Relaxed structures from a DFT study of a free-standing 0.4 nm thick (100) film of Al (Fm-3m); 2 atomic layers

They can include metastable forms, forms that only their symmetry keeps from distorting, and reference structures, such as a clean host or a free molecule. Many lattices were held, and may come from another functional.

A film (2 Al atoms), relaxed in PBEsol:
2
Lattice="2.8202 0 0 0 2.8202 0 0 0 17" pbc="T T F"
Al 1.41 1.41 7.445
Al 0 0 9.555

A film (2 Al atoms), relaxed in r2SCAN:
2
Lattice="2.8202 0 0 0 2.8202 0 0 0 17" pbc="T T F"
Al 1.41 1.41 7.476
Al 0 0 9.524
